Relaxed surfaces of MnCuGa (Imma)

Miller indices refer to the conventional cell with roughly a = 5.0 Å, b = 4.9 Å, c = 6.8 Å. A slab's termination, or an adsorbate's site, needn't be the most stable one. Unless it was free, the lattice is the bulk crystal's, which may come from another functional.

A (101) slab (12 Cu, 12 Ga and 12 Mn atoms), relaxed in r2SCAN with the first 12 atoms held:
36
Lattice="4.85 0 0 -0.0162 8.5231 0 0 0 24.8313" pbc="T T F"
Cu 1.391 2.093 11.157
Ga 0.174 4.224 11.157
Cu 2.599 4.224 11.157
Cu 3.808 6.354 11.157
Cu 0.166 8.485 11.157
Ga 2.591 8.485 11.157
Mn 3.869 2.08 12.658
Mn 1.435 6.342 12.658
Ga 1.449 3.501 13.166
Ga 3.866 7.762 13.166
Mn 1.462 0.66 13.674
Mn 3.879 4.921 13.674
Ga 0.158 1.377 6.805
Ga 2.575 5.639 6.805
Cu 2.643 1.371 7.283
Cu 3.821 3.468 7.251
Cu 0.21 5.632 7.283
Cu 1.388 7.73 7.251
Mn 1.37 3.488 8.637
Mn 3.787 7.75 8.637
Ga 1.244 0.738 9.117
Ga 3.661 5 9.117
Mn 3.78 2.091 9.676
Mn 1.346 6.353 9.676
Cu 3.929 0.667 15.17
Cu 0.282 2.777 15.173
Ga 2.747 2.772 15.213
Cu 1.496 4.928 15.17
Ga 0.314 7.033 15.213
Cu 2.699 7.038 15.173
Mn 1.507 0.685 16.61
Mn 3.923 4.946 16.61
Ga 3.973 2.058 17.468
Mn 1.487 3.52 17.471
Ga 1.54 6.32 17.468
Mn 3.904 7.782 17.471

A (211) slab (24 Cu, 24 Ga and 24 Mn atoms), relaxed in r2SCAN:
72
Lattice="4.85 0 0 0.216 16.276 0 0 0 26.9022" pbc="T T F"
Cu 1.626 4.862 7.524
Ga 2.766 2.761 7.801
Ga 1.453 7.183 7.843
Ga 0.361 11.183 7.939
Ga 4.008 14.98 7.996
Mn 3.965 8.628 8.149
Mn 1.447 0.297 8.165
Cu 0.398 2.911 8.303
Cu 2.879 11.189 8.342
Mn 4.033 5.532 8.508
Mn 1.637 13.676 8.587
Cu 3.875 1.046 9.183
Cu 1.543 9.253 9.181
Mn 1.492 4.789 10.127
Mn 4.026 12.94 10.105
Ga 3.791 3.279 10.215
Ga 2.703 7.311 10.197
Cu 0.327 7.371 10.256
Ga 1.468 11.437 10.281
Ga 0.385 15.446 10.287
Cu 2.865 15.492 10.322
Mn 1.475 1.802 10.573
Mn 4.004 9.989 10.564
Cu 3.962 5.51 11.338
Cu 1.655 13.652 11.413
Mn 3.906 1.072 12.144
Mn 1.589 9.219 12.129
Ga 4 7.752 12.333
Ga 0.296 3.628 12.353
Cu 2.737 3.666 12.405
Ga 2.849 11.783 12.394
Ga 1.69 15.879 12.403
Cu 0.431 11.819 12.467
Mn 1.564 6.258 12.635
Mn 4.108 14.39 12.704
Cu 1.523 1.815 13.451
Cu 4.056 9.953 13.451
Mn 4.004 5.516 14.197
Mn 1.697 13.647 14.266
Cu 2.831 8.086 14.434
Ga 2.75 0.001 14.548
Ga 1.571 4.027 14.498
Ga 0.412 8.122 14.507
Cu 0.525 16.24 14.496
Ga 4.111 12.154 14.568
Mn 3.99 2.558 14.758
Mn 1.672 10.686 14.772
Cu 1.607 6.254 15.489
Cu 4.15 14.396 15.563
Mn 1.571 1.828 16.328
Mn 4.108 9.917 16.337
Cu 0.396 4.414 16.579
Ga 2.877 4.46 16.614
Ga 1.794 8.469 16.62
Cu 2.935 12.535 16.645
Ga 4.105 0.351 16.687
Ga 0.559 12.594 16.704
Mn 4.086 6.966 16.796
Mn 1.769 15.117 16.774
Cu 4.02 2.583 17.718
Cu 1.719 10.653 17.721
Mn 1.625 6.23 18.315
Mn 4.078 14.374 18.393
Cu 2.647 0.718 18.598
Cu 0.383 8.717 18.56
Mn 1.599 3.331 18.737
Mn 4.147 11.277 18.752
Ga 4.105 4.926 18.905
Ga 2.901 8.722 18.963
Ga 0.279 0.868 19.101
Ga 1.809 12.722 19.058
Cu 1.635 15.044 19.377

A (100) slab (20 Cu, 20 Ga and 20 Mn atoms), relaxed in r2SCAN with the first 24 atoms held:
60
Lattice="8.4614 0 0 2.6562 7.8935 0 0 0 25.4685" pbc="T T F"
Cu 0 0 10.87
Mn 4.207 1.487 10.87
Cu 7.01 1.973 10.87
Mn 1.351 2.46 10.87
Cu 5.559 3.947 10.87
Mn 9.766 5.433 10.87
Cu 4.108 5.92 10.87
Mn 6.91 6.407 10.87
Ga 2.115 0 12.113
Ga 6.346 0 12.113
Ga 3.443 3.947 12.113
Ga 7.674 3.947 12.113
Cu 4.231 0 13.356
Mn 8.438 1.487 13.356
Cu 2.779 1.973 13.356
Mn 5.582 2.46 13.356
Cu 1.328 3.947 13.356
Mn 5.536 5.433 13.356
Cu 8.338 5.92 13.356
Mn 2.68 6.407 13.356
Ga 2.115 0 14.599
Ga 6.346 0 14.599
Ga 3.443 3.947 14.599
Ga 7.674 3.947 14.599
Ga 6.464 0.176 7.04
Ga 7.556 3.77 7.04
Ga 3.562 4.123 7.04
Ga 4.653 7.717 7.04
Cu 4.231 0 8.272
Cu 2.779 1.973 8.272
Cu 1.328 3.947 8.272
Cu 8.338 5.92 8.272
Mn 8.465 1.502 8.459
Mn 5.556 2.445 8.459
Mn 5.562 5.449 8.459
Mn 2.653 6.392 8.459
Ga 2.129 0.019 9.586
Ga 3.43 3.928 9.586
Ga 7.687 3.965 9.586
Ga 8.989 7.875 9.586
Cu 0 0 15.75
Mn 4.225 1.49 15.68
Cu 7.01 1.973 15.744
Mn 1.334 2.456 15.68
Cu 5.559 3.947 15.75
Mn 9.783 5.437 15.68
Cu 4.108 5.92 15.744
Mn 6.893 6.403 15.68
Ga 6.535 0.125 17.388
Ga 7.485 3.822 17.388
Ga 3.632 4.072 17.388
Ga 4.583 7.769 17.388
Cu 4.231 0 17.899
Cu 2.779 1.973 17.886
Cu 1.328 3.947 17.899
Cu 8.338 5.92 17.886
Mn 8.558 1.585 17.99
Mn 5.462 2.361 17.99
Mn 5.655 5.532 17.99
Mn 2.56 6.308 17.99

A (110) slab (12 Cu, 12 Ga and 12 Mn atoms), relaxed in r2SCAN:
36
Lattice="4.85 0 0 0.2322 9.8117 0 0 0 24.7491" pbc="T T F"
Ga 4.307 2.651 7.286
Cu 3.287 7.689 7.71
Mn 3.536 0.348 8.16
Mn 3.95 5.133 8.236
Ga 1.102 8.675 8.234
Ga 1.527 3.789 8.477
Cu 1.159 1.388 8.877
Cu 1.533 6.317 8.885
Mn 3.718 2.533 9.886
Mn 4.037 7.363 9.978
Ga 2.614 9.696 10.505
Cu 0.254 9.767 10.549
Cu 0.26 4.922 10.621
Ga 2.626 4.929 10.633
Mn 1.307 2.485 11.479
Mn 1.514 7.385 11.567
Ga 3.686 1.235 12.291
Cu 3.822 3.69 12.374
Cu 3.938 8.596 12.374
Ga 3.957 6.145 12.457
Mn 1.512 9.807 13.181
Mn 1.486 4.895 13.269
Ga 0.167 2.451 14.116
Cu 2.533 2.458 14.127
Cu 2.772 7.425 14.2
Ga 0.412 7.496 14.243
Mn 3.607 0.017 14.77
Mn 3.926 4.847 14.862
Cu 1.26 1.063 15.864
Cu 1.634 5.992 15.871
Ga 1.266 3.591 16.273
Mn 3.693 2.247 16.513
Ga 1.923 8.517 16.514
Mn 4.108 7.033 16.588
Cu 4.588 9.504 17.038
Ga 3.336 4.729 17.462

A (301) slab (28 Cu, 28 Ga and 28 Mn atoms), relaxed in r2SCAN:
84
Lattice="9.7984 0 0 2.6205 10.5227 0 0 0 25.5544" pbc="T T F"
Ga 1.271 2.481 7.175
Mn 6.236 7.105 7.719
Mn 11.068 7.086 7.684
Ga 11.074 9.869 7.745
Ga 6.211 9.895 7.754
Cu 2.496 4.591 8.114
Cu 9.837 4.554 8.133
Cu 7.39 4.618 8.286
Cu 4.937 4.662 8.305
Ga 3.728 6.689 8.285
Ga 8.67 6.612 8.496
Mn 8.657 2.057 8.628
Mn 3.576 2.076 8.662
Mn 6.121 0.242 9.079
Mn 1.217 0.407 9.068
Ga 6.12 2.806 9.14
Ga 1.247 3.11 9.636
Cu 2.57 8.467 9.563
Cu 4.993 8.454 9.591
Cu 7.463 8.446 9.663
Cu 9.913 8.429 9.651
Mn 11.071 5.926 10.227
Mn 6.214 6.001 10.245
Ga 6.244 10.398 10.295
Ga 11.198 10.391 10.291
Mn 3.686 4.214 10.617
Mn 8.639 4.24 10.63
Ga 3.73 6.912 10.996
Cu 7.339 1.8 11.143
Cu 4.905 1.801 11.153
Ga 8.672 6.987 11.159
Cu 2.446 1.779 11.307
Cu 9.787 1.774 11.272
Ga 6.165 3.758 11.808
Mn 3.8 9.825 11.759
Mn 8.707 9.802 11.803
Ga 1.235 3.712 12.082
Mn 6.239 8.141 12.173
Mn 11.113 8.131 12.172
Cu 4.954 5.647 12.719
Ga 3.732 0.397 12.781
Ga 8.462 0.402 12.774
Cu 2.508 5.661 12.778
Cu 7.407 5.661 12.778
Cu 9.86 5.675 12.836
Mn 3.701 3.191 13.384
Mn 8.574 3.181 13.383
Ga 3.78 7.61 13.473
Ga 8.649 7.564 13.747
Mn 1.215 1.497 13.796
Mn 6.107 1.52 13.752
Cu 2.569 9.543 14.249
Cu 5.026 9.548 14.283
Ga 6.141 4.335 14.396
Cu 7.475 9.521 14.413
Cu 9.909 9.521 14.402
Ga 1.285 4.41 14.559
Mn 6.175 7.082 14.925
Mn 11.128 7.107 14.938
Ga 3.616 0.93 15.264
Ga 8.569 0.924 15.26
Mn 8.599 5.321 15.311
Mn 3.743 5.396 15.329
Cu 4.9 2.893 15.905
Cu 7.351 2.876 15.892
Ga 3.767 8.212 15.919
Cu 2.445 2.855 15.992
Cu 9.82 2.868 15.965
Ga 8.693 8.515 16.415
Mn 1.177 0.393 16.488
Mn 6.073 0.557 16.477
Mn 11.237 9.246 16.893
Mn 6.156 9.264 16.928
Ga 6.144 4.71 17.06
Ga 1.287 4.633 17.27
Cu 7.423 6.704 17.269
Cu 9.876 6.659 17.251
Cu 2.519 6.731 17.441
Cu 4.976 6.767 17.422
Ga 8.602 1.427 17.802
Ga 3.739 1.453 17.81
Mn 8.578 4.217 17.837
Mn 3.746 4.235 17.872
Ga 3.744 8.841 18.381

A (112) slab (20 Cu, 20 Ga and 20 Mn atoms), relaxed in r2SCAN with the first 24 atoms held:
60
Lattice="8.5231 0 0 -2.892 8.0383 0 0 0 25.1951" pbc="T T F"
Mn 7.824 0.325 10.783
Cu 3.55 1.826 10.776
Mn -0.724 3.328 10.768
Ga 4.958 3.836 10.776
Mn 2.117 4.344 10.783
Cu 6.366 5.846 10.776
Mn 2.091 7.347 10.768
Ga -0.75 7.855 10.776
Cu 1.422 1.79 11.988
Ga 5.683 1.79 11.988
Ga -0.024 5.809 11.988
Cu 4.237 5.809 11.988
Mn 3.568 0.252 13.207
Cu 7.816 1.753 13.2
Mn 3.542 3.255 13.192
Ga 0.701 3.763 13.2
Mn 6.383 4.271 13.207
Cu 2.109 5.772 13.2
Mn -2.166 7.274 13.192
Ga 3.516 7.782 13.2
Ga 1.426 1.716 14.412
Cu 5.688 1.716 14.412
Cu -0.02 5.736 14.412
Ga 4.242 5.736 14.412
Ga 5.383 2.277 7.226
Ga -0.325 6.297 7.226
Cu 1.714 1.608 7.308
Cu 4.529 5.628 7.308
Ga 0.701 3.928 7.877
Ga 3.517 7.947 7.877
Cu 7.795 1.91 8.226
Cu 2.088 5.929 8.226
Mn 3.449 3.446 8.449
Mn -2.259 7.465 8.449
Mn 3.667 0.34 8.463
Mn 6.483 4.359 8.463
Cu 5.751 1.741 9.603
Ga 1.328 1.983 9.59
Cu 0.043 5.76 9.603
Ga 4.143 6.003 9.59
Ga 4.987 3.673 15.549
Ga -0.72 7.692 15.549
Mn 7.809 0.203 15.564
Cu 3.568 1.682 15.566
Mn -0.714 3.196 15.568
Mn 2.102 4.222 15.564
Cu 6.384 5.701 15.566
Mn 2.101 7.215 15.568
Cu 1.512 1.583 16.934
Cu 4.327 5.602 16.934
Ga 5.554 1.682 17.12
Ga -0.153 5.701 17.12
Mn 3.598 0.087 17.8
Mn 3.436 3.242 17.777
Mn 6.414 4.106 17.8
Mn -2.271 7.262 17.777
Cu 7.817 1.608 17.858
Cu 2.109 5.628 17.858
Ga 0.75 3.541 18.086
Ga 3.565 7.56 18.086
